Relaxed crystal structures

Fe3Pd (P4/mbm), relaxed in r2SCAN:
{"group": "P4/mbm", "cell": {"a": 5.172, "c": 3.886}, "sites": [["Pd", "2a", 0, 0, 0], ["Fe", "2d", 0, 0.5, 0], ["Fe", "4h", 0.2264, 0.7264, 0.5]]}

Fe6PtGa (P4/mmm), relaxed in r2SCAN:
{"group": "P4/mmm", "cell": {"a": 3.623, "c": 7.723}, "sites": [["Fe", "1a", 0, 0, 0], ["Fe", "1b", 0, 0, 0.5], ["Fe", "4i", 0, 0.5, 0.2588], ["Pt", "1c", 0.5, 0.5, 0], ["Ga", "1d", 0.5, 0.5, 0.5]]}

Fe3Ni (P4/mbm), relaxed in r2SCAN:
{"group": "P4/mbm", "cell": {"a": 4.944, "c": 3.808}, "sites": [["Ni", "2a", 0, 0, 0], ["Fe", "2d", 0, 0.5, 0], ["Fe", "4h", 0.2334, 0.7334, 0.5]]}

Fe3Zn (P4/mmm), relaxed in r2SCAN:
{"group": "P4/mmm", "cell": {"a": 3.575, "c": 3.783}, "sites": [["Fe", "1a", 0, 0, 0], ["Fe", "2e", 0, 0.5, 0.5], ["Zn", "1c", 0.5, 0.5, 0]]}
